Relaxed structures: Pa-3 MgTe2(100) on R-3m MgCN2(01-12)

2 cells of MgTe2(100) on 6 of MgCN2(01-12), with [01-1] along [2-1-10]; the film is strained by +1.7% and −2.3% in the plane and +0.4% along its normal. The learned potential PET-MAD placed the film on the substrate, for up to three pairs of terminations. DFT then relaxed up to 6 Å on each side of the interface, with the rest of the substrate held and the rest of the film rigid, and the same atoms of each slab alone.

The interface (42 C, 70 Mg, 84 N and 56 Te atoms), relaxed in r2SCAN+rVV10:
252
Lattice="9.7286 0 0 0 10.1284 0 0 0 56" pbc="T T F"
N 1.62 2.479 7.275
N 4.863 2.479 7.275
N 8.106 2.479 7.275
N 1.62 7.543 7.275
N 4.863 7.543 7.275
N 8.106 7.543 7.275
C 1.621 1.314 7.601
C 4.864 1.314 7.601
C 8.107 1.314 7.601
C 1.621 6.379 7.601
C 4.864 6.379 7.601
C 8.107 6.379 7.601
Mg 3.241 3.781 7.715
Mg 6.484 3.781 7.715
Mg 9.727 3.781 7.715
Mg 3.241 8.845 7.715
Mg 6.484 8.845 7.715
Mg 9.727 8.845 7.715
N 1.621 0.133 7.969
N 4.864 0.133 7.969
N 8.107 0.133 7.969
N 1.621 5.197 7.969
N 4.864 5.197 7.969
N 8.107 5.197 7.969
N 3.242 3.556 9.847
N 6.485 3.556 9.847
N 9.727 3.556 9.847
N 3.242 8.62 9.847
N 6.485 8.62 9.847
N 9.727 8.62 9.847
Mg 1.62 4.945 10.21
Mg 4.863 4.945 10.21
Mg 8.106 4.945 10.21
Mg 1.62 10.01 10.21
Mg 4.863 10.01 10.21
Mg 8.106 10.01 10.21
C 3.242 2.411 10.26
C 6.485 2.411 10.26
C 9.727 2.411 10.26
C 3.242 7.475 10.26
C 6.485 7.475 10.26
C 9.727 7.475 10.26
N -0.001 1.263 10.673
N 3.242 1.263 10.673
N 6.485 1.263 10.673
N -0.001 6.327 10.673
N 3.242 6.327 10.673
N 6.485 6.327 10.673
N 1.621 4.582 12.392
N 4.864 4.582 12.392
N 8.107 4.582 12.392
N 1.621 9.646 12.392
N 4.864 9.646 12.392
N 8.107 9.646 12.392
Mg 0 0.911 12.845
Mg 3.243 0.911 12.845
Mg 6.486 0.911 12.845
C 1.621 3.443 12.845
C 4.864 3.443 12.845
C 8.107 3.443 12.845
Mg 0 5.975 12.845
Mg 3.243 5.975 12.845
Mg 6.486 5.975 12.845
C 1.621 8.507 12.845
C 4.864 8.507 12.845
C 8.107 8.507 12.845
N 1.621 2.304 13.298
N 4.864 2.304 13.298
N 8.107 2.304 13.298
N 1.621 7.369 13.298
N 4.864 7.369 13.298
N 8.107 7.369 13.298
N 0 0.556 15.001
N 3.243 0.556 15.001
N 6.486 0.556 15.001
N 0 5.62 15.001
N 3.243 5.62 15.001
N 6.486 5.62 15.001
Mg 1.621 1.949 15.454
Mg 4.864 1.949 15.454
Mg 8.107 1.949 15.454
C 0 4.481 15.454
C 3.243 4.481 15.454
C 6.486 4.481 15.454
Mg 1.621 7.014 15.454
Mg 4.864 7.014 15.454
Mg 8.107 7.014 15.454
C 0 9.546 15.454
C 3.243 9.546 15.454
C 6.486 9.546 15.454
N 0 3.343 15.907
N 3.243 3.343 15.907
N 6.486 3.343 15.907
N 0 8.407 15.907
N 3.243 8.407 15.907
N 6.486 8.407 15.907
N 1.621 1.594 17.611
N 4.864 1.594 17.611
N 8.107 1.594 17.611
N 1.621 6.658 17.611
N 4.864 6.658 17.611
N 8.107 6.658 17.611
C 1.621 0.456 18.064
C 4.864 0.456 18.064
C 8.107 0.456 18.064
Mg 0 2.988 18.064
Mg 3.243 2.988 18.064
Mg 6.486 2.988 18.064
C 1.621 5.52 18.064
C 4.864 5.52 18.064
C 8.107 5.52 18.064
Mg 0 8.052 18.064
Mg 3.243 8.052 18.064
Mg 6.486 8.052 18.064
N 1.621 4.381 18.517
N 4.864 4.381 18.517
N 8.107 4.381 18.517
N 1.621 9.445 18.517
N 4.864 9.445 18.517
N 8.107 9.445 18.517
N 3.207 2.641 20.24
N 6.457 2.617 20.24
N 9.708 2.658 20.208
N 0.016 7.719 20.203
N 3.288 7.685 20.228
N 6.51 7.684 20.273
C 9.727 1.511 20.627
C 9.699 6.569 20.608
C 3.28 1.496 20.662
C 6.481 1.504 20.748
Mg 4.818 3.997 20.711
Mg 8.072 4.008 20.671
Mg 1.592 4.057 20.664
C 6.45 6.542 20.708
C 3.268 6.557 20.7
Mg 1.657 9.087 20.652
Mg 4.91 9.078 20.728
Mg 8.131 9.11 20.691
N 0.014 0.365 21.046
N 9.657 5.418 21.012
N 3.349 0.352 21.082
N 6.391 5.398 21.141
N 3.25 5.428 21.172
N 6.505 0.392 21.258
N 1.496 3.812 22.815
N 1.693 8.763 22.753
N 8.222 8.83 22.844
N 8.089 3.633 22.886
N 4.825 3.583 22.966
N 4.912 8.77 23.006
C 1.597 2.621 23.106
Mg 9.651 5.176 23.137
C 8.12 7.636 23.146
Mg 3.247 0.043 23.218
Mg 0.117 0.051 23.174
C 1.568 7.623 23.213
Mg 3.08 5.133 23.337
Mg 6.437 5.056 23.266
Mg 6.581 0.015 23.435
N 1.701 1.446 23.358
N 8.01 6.469 23.442
C 4.848 2.493 23.526
C 8.199 2.554 23.452
C 4.742 7.664 23.518
N 1.451 6.504 23.66
N 8.302 1.463 24.019
N 4.577 6.562 24.033
N 4.861 1.388 24.089
Te 1.614 10.098 25.906
Te 3.01 3.96 26.074
Te 6.596 5.046 26.087
Te 7.575 8.908 26.06
Mg 8.783 1.382 26.218
Mg 4.23 1.369 26.297
Mg 4.159 6.542 26.333
Mg 8.908 6.484 27.001
Te 0.448 3.845 27.069
Te 1.688 7.795 27.43
Te 5.221 8.996 27.434
Te 6.555 2.681 27.48
Te 8.85 0.297 29.307
Te 2.921 1.356 29.325
Te 3.963 5.371 29.299
Te 7.674 6.418 29.526
Mg 1.586 3.858 30.18
Mg 6.37 3.865 30.231
Mg 1.562 8.993 30.186
Mg 6.44 9.006 30.235
Te 5.127 1.363 30.991
Te 8.87 2.488 31.008
Te 0.263 6.428 30.991
Te 4.005 7.552 31.008
Te 2.7 3.9 32.944
Te 6.429 5.021 32.922
Te 7.564 8.965 32.944
Te 1.565 10.085 32.922
Mg 3.997 1.362 33.739
Mg 8.863 1.366 33.732
Mg 3.999 6.43 33.732
Mg 8.861 6.426 33.739
Te 6.433 2.773 34.543
Te 0.439 3.897 34.523
Te 1.569 7.837 34.543
Te 5.303 8.961 34.523
Te 8.866 0.241 36.454
Te 2.87 1.364 36.475
Te 4.001 5.306 36.454
Te 7.734 6.428 36.475
Mg 1.571 3.9 37.264
Mg 6.435 3.895 37.267
Mg 1.571 8.96 37.267
Mg 6.436 8.964 37.264
Te 5.127 1.363 38.06
Te 8.87 2.488 38.076
Te 0.263 6.428 38.06
Te 4.005 7.552 38.076
Te 2.7 3.9 40.012
Te 6.429 5.021 39.99
Te 7.564 8.965 40.012
Te 1.565 10.085 39.99
Mg 3.997 1.362 40.807
Mg 8.863 1.366 40.8
Mg 3.999 6.43 40.8
Mg 8.861 6.426 40.807
Te 6.433 2.773 41.612
Te 0.439 3.897 41.592
Te 1.569 7.837 41.612
Te 5.303 8.961 41.592
Te 8.866 0.241 43.522
Te 2.87 1.364 43.544
Te 4.001 5.306 43.522
Te 7.734 6.428 43.544
Mg 1.617 3.881 44.366
Mg 6.427 3.946 44.384
Mg 6.482 8.946 44.366
Mg 1.563 9.01 44.384
Te 5.172 1.366 45.037
Te 0.308 6.43 45.037
Te 8.879 2.517 45.089
Te 4.015 7.581 45.089
Te 2.651 3.85 47.182
Te 6.374 4.967 47.216
Te 7.516 8.914 47.182
Te 1.51 10.031 47.216
Mg 4.09 1.248 47.64
Mg 8.954 6.313 47.64
Mg 8.74 1.434 47.682
Mg 3.876 6.498 47.682
Te 0.339 3.828 48.697
Te 5.203 8.892 48.697
Te 6.349 2.655 48.775
Te 1.485 7.719 48.775

The strained slab of Pa-3 MgTe2(100) alone (28 Mg and 56 Te atoms), relaxed in r2SCAN+rVV10:
84
Lattice="9.7286 0 0 0 10.1284 0 0 0 38.4" pbc="T T F"
Te 1.653 0.049 7.689
Te 6.516 5.113 7.689
Te 2.79 3.949 7.771
Te 7.658 9.013 7.768
Mg 8.989 1.275 8.786
Mg 3.904 1.463 8.832
Mg 4.124 6.339 8.787
Mg 8.768 6.526 8.831
Te 6.487 2.807 9.255
Te 0.48 3.925 9.293
Te 1.621 7.871 9.255
Te 5.349 8.989 9.29
Te 8.847 0.191 11.379
Te 2.816 1.343 11.426
Te 3.982 5.255 11.38
Te 7.681 6.407 11.427
Mg 6.428 3.828 12.089
Mg 1.513 3.894 12.105
Mg 1.563 8.892 12.089
Mg 6.378 8.958 12.104
Te 5.117 1.345 12.927
Te 8.859 2.469 12.944
Te 0.253 6.409 12.927
Te 3.995 7.534 12.944
Te 2.689 3.882 14.88
Te 6.419 5.002 14.858
Te 7.553 8.946 14.88
Te 1.554 10.066 14.858
Mg 3.987 1.344 15.675
Mg 8.853 1.347 15.668
Mg 3.989 6.411 15.668
Mg 8.851 6.408 15.675
Te 6.423 2.755 16.479
Te 0.429 3.878 16.46
Te 1.558 7.819 16.479
Te 5.293 8.943 16.46
Te 8.855 0.223 18.39
Te 2.86 1.345 18.411
Te 3.991 5.287 18.39
Te 7.724 6.41 18.411
Mg 1.561 3.881 19.2
Mg 6.425 3.877 19.203
Mg 1.56 8.941 19.203
Mg 6.425 8.945 19.2
Te 5.117 1.345 19.996
Te 8.859 2.469 20.012
Te 0.253 6.409 19.996
Te 3.995 7.534 20.012
Te 2.689 3.882 21.948
Te 6.419 5.002 21.926
Te 7.553 8.946 21.948
Te 1.554 10.066 21.926
Mg 3.987 1.344 22.743
Mg 8.853 1.347 22.736
Mg 3.989 6.411 22.736
Mg 8.851 6.408 22.743
Te 6.423 2.755 23.548
Te 0.429 3.878 23.528
Te 1.558 7.819 23.548
Te 5.293 8.943 23.528
Te 8.855 0.223 25.458
Te 2.86 1.345 25.48
Te 3.991 5.287 25.458
Te 7.724 6.41 25.48
Mg 1.607 3.863 26.302
Mg 6.417 3.928 26.32
Mg 6.471 8.927 26.302
Mg 1.553 8.992 26.32
Te 5.162 1.347 26.973
Te 8.869 2.498 27.025
Te 0.298 6.412 26.973
Te 4.004 7.562 27.025
Te 2.641 3.831 29.118
Te 7.505 8.895 29.118
Te 6.364 4.949 29.152
Te 1.499 10.013 29.152
Mg 4.079 1.23 29.576
Mg 8.73 1.415 29.618
Mg 8.943 6.294 29.576
Mg 3.865 6.48 29.618
Te 0.328 3.809 30.634
Te 5.192 8.873 30.634
Te 6.339 2.636 30.711
Te 1.474 7.7 30.711
